Relaxed structures from a DFT study of interstitial H at the intrinsic stacking fault on (111) in ZnTe (F-43m)

They can include metastable forms and reference structures, such as a clean host or a free molecule. Learned potentials proposed many of the starting structures, and made any amorphous part.

A guest at one site (HTe96Zn96, charge +1), relaxed in r2SCAN:
193
Lattice="12.9704 -7.4884 0 0 14.9769 0 0 0 28.2747" pbc="T T T"
Te 6.485 -3.743 2.629
Te 10.81 -3.743 2.633
Te 0 0.001 2.63
Te 4.324 0.001 2.63
Te 8.647 0.002 2.629
Te 2.162 3.745 2.63
Te 6.485 3.745 2.633
Te 10.81 3.745 2.629
Te 0 7.489 2.629
Te 4.324 7.489 2.629
Te 8.648 7.49 2.629
Te 2.162 11.235 2.633
Zn 8.646 -4.99 3.504
Zn 2.162 -1.245 3.506
Zn 6.486 -1.247 3.504
Zn 10.808 -1.246 3.504
Zn 0.002 2.497 3.506
Zn 4.323 2.497 3.506
Zn 8.649 2.498 3.504
Zn 2.162 6.242 3.504
Zn 6.487 6.243 3.504
Zn 10.809 6.241 3.504
Zn 0 9.984 3.504
Zn 4.324 9.984 3.504
Te 8.644 -4.989 6.153
Te 2.162 -1.247 6.157
Te 6.486 -1.247 6.153
Te 10.805 -1.245 6.153
Te 0 2.498 6.157
Te 4.324 2.498 6.157
Te 8.651 2.5 6.153
Te 2.162 6.242 6.153
Te 6.489 6.244 6.153
Te 10.809 6.242 6.153
Te 0 9.982 6.153
Te 4.324 9.982 6.153
Zn 10.804 -6.238 7.019
Zn 8.647 -2.494 7.029
Zn 12.967 -2.491 7.019
Zn 2.162 1.249 7.022
Zn 10.809 1.249 7.031
Zn 6.491 1.25 7.019
Zn 4.327 4.998 7.019
Zn 8.648 4.994 7.029
Zn 2.162 8.737 7.029
Zn 6.486 8.738 7.031
Zn -0.001 12.477 7.019
Zn 4.326 12.477 7.019
Te 10.796 -6.233 9.671
Te 8.644 -2.493 9.682
Te 12.959 -2.487 9.672
Te 2.162 1.249 9.691
Te 10.809 1.249 9.684
Te 6.498 1.255 9.672
Te 4.335 5.002 9.672
Te 8.65 4.995 9.682
Te 12.969 4.979 9.671
Te 2.162 8.734 9.682
Te 6.485 8.738 9.684
Te 4.325 12.468 9.672
Zn 4.351 -0.014 10.514
Zn 2.162 3.777 10.515
Zn 12.943 7.474 10.514
Zn 6.489 -3.746 10.566
Zn 10.805 -3.741 10.556
Zn 8.652 0 10.566
Zn 6.49 3.748 10.556
Zn 10.806 3.742 10.566
Zn -0.001 7.494 10.566
Zn 4.325 7.494 10.566
Zn 8.643 7.488 10.566
Zn 2.162 11.229 10.556
Te 6.487 -3.745 13.23
Te 10.796 -3.736 13.223
Te 4.386 -0.035 13.2
Te 8.65 0.001 13.23
Te 10.807 3.743 13.23
Te 2.162 3.818 13.2
Te 6.498 3.753 13.223
Te -0.001 7.492 13.23
Te 4.325 7.492 13.23
Te 8.644 7.49 13.23
Te 12.908 7.454 13.199
Te 2.162 11.22 13.223
Zn 2.162 1.249 13.435
Zn 10.778 -6.211 14.128
Zn 8.637 -2.489 14.132
Zn 12.931 -2.482 14.128
Zn 10.809 1.249 14.129
Zn 6.517 1.277 14.128
Zn 4.363 5.007 14.128
Zn 8.657 4.999 14.132
Zn 2.162 8.726 14.132
Zn 6.485 8.738 14.129
Zn 0.009 12.441 14.128
Zn 4.315 12.441 14.128
H 2.161 1.249 15.476
Te 10.793 -6.23 16.782
Te 8.648 -2.495 16.785
Te 12.955 -2.485 16.782
Te 10.809 1.249 16.782
Te 6.501 1.258 16.782
Te 4.339 5.003 16.782
Te 8.647 4.993 16.785
Te 2.162 8.738 16.785
Te 6.486 8.738 16.782
Te 0 12.464 16.782
Te 4.324 12.464 16.782
Te 2.162 1.249 17.161
Zn 6.498 -3.752 17.684
Zn 10.801 -3.738 17.697
Zn 4.459 -0.077 17.746
Zn 8.661 -0.005 17.684
Zn 10.797 3.737 17.684
Zn 6.494 3.75 17.697
Zn 2.162 3.902 17.747
Zn 12.835 7.412 17.747
Zn -0.001 7.505 17.684
Zn 4.326 7.505 17.684
Zn 8.634 7.484 17.684
Zn 2.162 11.224 17.697
Te 6.487 -3.745 20.323
Te 10.804 -3.74 20.328
Te 8.649 0.001 20.322
Te 6.49 3.748 20.328
Te 10.808 3.744 20.322
Te -0.001 7.492 20.323
Te 4.325 7.492 20.322
Te 8.645 7.49 20.322
Te 2.162 11.229 20.328
Te 4.338 -0.007 20.366
Te 2.162 3.762 20.366
Te 12.957 7.482 20.366
Zn 12.956 -4.982 21.227
Zn 6.512 -1.262 21.235
Zn 10.81 -1.242 21.215
Zn 4.339 2.506 21.227
Zn 8.651 2.494 21.215
Zn 12.966 2.496 21.215
Zn 6.484 6.246 21.215
Zn 10.783 6.227 21.234
Zn 2.162 6.272 21.235
Zn 4.328 9.985 21.215
Zn 8.644 9.983 21.215
Zn 2.162 13.713 21.226
Te 8.647 -4.992 23.853
Te 2.162 -1.248 23.861
Te 6.491 -1.25 23.867
Te 10.81 -1.246 23.853
Te -0.001 2.498 23.861
Te 4.325 2.498 23.861
Te 8.648 2.497 23.853
Te 2.162 6.248 23.867
Te 6.485 6.242 23.853
Te 10.804 6.238 23.866
Te 0 9.986 23.853
Te 4.325 9.986 23.853
Zn 10.805 -6.239 24.741
Zn 4.326 -2.498 24.741
Zn 8.654 -2.499 24.744
Zn 2.162 1.249 24.741
Zn 6.489 1.249 24.741
Zn 10.809 1.249 24.738
Zn -0.001 4.997 24.741
Zn 4.326 4.997 24.741
Zn 8.641 4.99 24.743
Zn 12.969 4.991 24.741
Zn 2.162 8.745 24.744
Zn 6.486 8.738 24.738
Te 10.809 -6.239 27.382
Te 4.324 -2.495 27.382
Te 8.65 -2.496 27.383
Te 2.162 1.249 27.381
Te 6.486 1.249 27.382
Te 10.809 1.249 27.379
Te 0 4.994 27.382
Te 4.324 4.994 27.382
Te 8.645 4.992 27.383
Te 2.162 8.741 27.383
Te 6.486 8.738 27.379
Te 0 12.482 27.382
Zn 6.486 -3.743 28.259
Zn 10.811 -3.744 28.263
Zn 0 0.001 28.259
Zn 4.324 0.001 28.259
Zn 8.648 0.001 28.259
Zn 2.162 3.746 28.259
Zn 6.484 3.745 28.263
Zn 10.809 3.745 28.259
Zn 0 7.49 28.259
Zn 4.324 7.49 28.259
Zn 8.647 7.49 28.259
Zn 2.162 11.236 28.263

A guest at one site (HTe96Zn96, charge +1), relaxed in r2SCAN:
193
Lattice="12.9704 -7.4884 0 0 14.9769 0 0 0 28.2747" pbc="T T T"
Zn 6.494 -3.747 -0.001
Zn 10.809 -3.739 -0.003
Zn 4.329 0.001 -0.002
Zn 2.165 3.749 -0.002
Zn 6.48 3.742 -0.001
Zn 10.808 3.743 -0.003
Zn 0.002 7.498 -0.001
Zn 8.645 7.49 -0.003
Zn 2.166 11.231 -0.003
Te 6.49 -3.744 2.639
Te 10.81 -3.742 2.638
Te 0.002 0.001 2.637
Te 4.326 0.001 2.638
Te 8.649 0.001 2.633
Te 2.164 3.746 2.638
Te 6.484 3.744 2.638
Te 10.81 3.745 2.638
Te 0.002 7.493 2.639
Te 4.325 7.49 2.633
Te 8.648 7.49 2.638
Te 2.164 11.234 2.638
Zn 8.65 -4.992 3.519
Zn 2.164 -1.247 3.516
Zn 6.488 -1.247 3.513
Zn 10.81 -1.245 3.513
Zn 0.002 2.498 3.516
Zn 4.324 2.497 3.519
Zn 8.648 2.497 3.513
Zn 2.164 6.243 3.513
Zn 6.486 6.242 3.513
Zn 10.81 6.242 3.516
Zn 0.002 9.988 3.519
Zn 4.326 9.985 3.513
Te 8.65 -4.991 6.164
Te 2.163 -1.247 6.161
Te 6.487 -1.246 6.158
Te 10.81 -1.246 6.158
Te 0.002 2.498 6.161
Te 4.324 2.497 6.164
Te 8.649 2.497 6.158
Te 2.164 6.242 6.158
Te 6.486 6.242 6.158
Te 10.81 6.242 6.161
Te 0.002 9.987 6.164
Te 4.325 9.985 6.158
Zn 10.812 -6.24 7.037
Zn 4.327 -2.496 7.031
Zn 8.648 -2.494 7.034
Zn 2.162 1.249 7.037
Zn 6.488 1.25 7.034
Zn 10.81 1.249 7.034
Zn 0.002 4.996 7.031
Zn 4.326 4.995 7.034
Zn 8.647 4.993 7.031
Zn 2.164 8.737 7.034
Zn 6.486 8.738 7.034
Zn 0.002 12.484 7.037
Te 10.81 -6.238 9.688
Te 4.329 -2.497 9.68
Te 8.647 -2.493 9.683
Te 10.81 1.247 9.683
Te 2.164 1.25 9.688
Te 6.49 1.25 9.683
Te 0.002 4.998 9.68
Te 4.327 4.996 9.683
Te 8.645 4.992 9.68
Te 2.164 8.735 9.683
Te 6.484 8.739 9.683
Te 0.002 12.481 9.688
Zn 6.489 -3.744 10.563
Zn 10.81 -3.737 10.553
Zn 0.002 0.002 10.557
Zn 4.33 -0.001 10.553
Zn 8.649 0.001 10.566
Zn 6.485 3.744 10.563
Zn 10.806 3.743 10.553
Zn 2.164 3.751 10.553
Zn 0.002 7.493 10.563
Zn 4.325 7.49 10.566
Zn 8.644 7.487 10.553
Zn 2.168 11.231 10.553
Te 6.492 -3.746 13.227
Te 10.81 -3.728 13.215
Te 0.002 0.001 13.237
Te 4.338 -0.005 13.215
Te 8.649 0.001 13.229
Te 6.482 3.743 13.227
Te 10.798 3.738 13.215
Te 2.164 3.76 13.215
Te 0.002 7.495 13.227
Te 4.325 7.49 13.229
Te 8.636 7.483 13.215
Te 2.176 11.226 13.215
Zn 10.782 -6.223 14.064
Zn 4.33 -2.498 14.103
Zn 8.646 -2.492 14.115
Zn 6.49 1.25 14.115
Zn 10.809 1.246 14.115
Zn 2.191 1.266 14.064
Zn 0.002 5 14.103
Zn 4.327 4.996 14.115
Zn 8.643 4.99 14.103
Zn 2.165 8.735 14.115
Zn 6.483 8.738 14.115
Zn 0.002 12.45 14.064
Te 10.748 -6.203 16.746
Te 2.226 1.286 16.746
Te 0.002 12.409 16.746
Te 4.343 -2.505 16.767
Te 8.651 -2.493 16.778
Te 6.488 1.247 16.778
Te 10.808 1.25 16.778
Te 0.002 5.014 16.767
Te 4.323 4.996 16.778
Te 8.631 4.984 16.767
Te 2.166 8.739 16.778
Te 6.486 8.735 16.778
Zn 0.002 0.002 16.969
Zn 6.502 -3.751 17.674
Zn 10.826 -3.7 17.67
Zn 4.355 -0.033 17.67
Zn 8.649 0.001 17.671
Zn 6.472 3.737 17.674
Zn 10.766 3.737 17.67
Zn 2.148 3.789 17.67
Zn 0.002 7.507 17.674
Zn 4.325 7.49 17.671
Zn 8.619 7.455 17.67
Zn 2.209 11.226 17.67
H 0.003 0.003 19.011
Te 6.488 -3.743 20.317
Te 10.798 -3.733 20.315
Te 4.34 0.007 20.315
Te 8.649 0.002 20.316
Te 6.486 3.745 20.317
Te 10.808 3.73 20.315
Te 2.176 3.756 20.315
Te 0.002 7.491 20.317
Te 4.325 7.49 20.316
Te 8.634 7.496 20.315
Te 2.166 11.219 20.315
Te 0.002 0.002 20.694
Zn 8.641 -4.986 21.221
Zn 6.501 -1.253 21.213
Zn 10.809 -1.232 21.213
Zn 4.333 2.502 21.221
Zn 8.637 2.489 21.213
Zn 6.473 6.236 21.213
Zn 2.165 6.257 21.213
Zn 0.002 9.977 21.221
Zn 4.338 9.977 21.213
Zn 2.298 -1.324 21.281
Zn 0.002 2.652 21.281
Zn 10.676 6.165 21.281
Te 8.645 -4.989 23.855
Te 2.178 -1.254 23.9
Te 6.489 -1.247 23.853
Te 10.81 -1.244 23.853
Te 0.002 2.514 23.9
Te 4.329 2.5 23.855
Te 8.647 2.496 23.853
Te 2.164 6.244 23.853
Te 6.485 6.241 23.853
Te 10.797 6.234 23.9
Te 0.002 9.982 23.855
Te 4.327 9.984 23.853
Zn 8.651 -2.491 24.744
Zn 6.489 1.246 24.744
Zn 10.807 1.249 24.744
Zn 4.324 4.997 24.744
Zn 2.167 8.738 24.744
Zn 6.485 8.735 24.744
Zn 10.795 -6.23 24.759
Zn 4.352 -2.51 24.766
Zn 2.179 1.259 24.759
Zn 0.002 5.024 24.766
Zn 8.622 4.978 24.765
Zn 0.002 12.464 24.759
Te 10.809 -6.238 27.393
Te 4.331 -2.498 27.398
Te 8.65 -2.494 27.383
Te 6.487 1.249 27.383
Te 2.165 1.251 27.393
Te 10.81 1.25 27.383
Te 0.002 5.001 27.398
Te 4.324 4.994 27.383
Te 8.643 4.99 27.397
Te 2.164 8.739 27.383
Te 6.487 8.737 27.383
Te 0.002 12.481 27.393
Zn 0.002 0.002 28.272
Zn 8.649 0.002 28.266
Zn 4.325 7.49 28.266
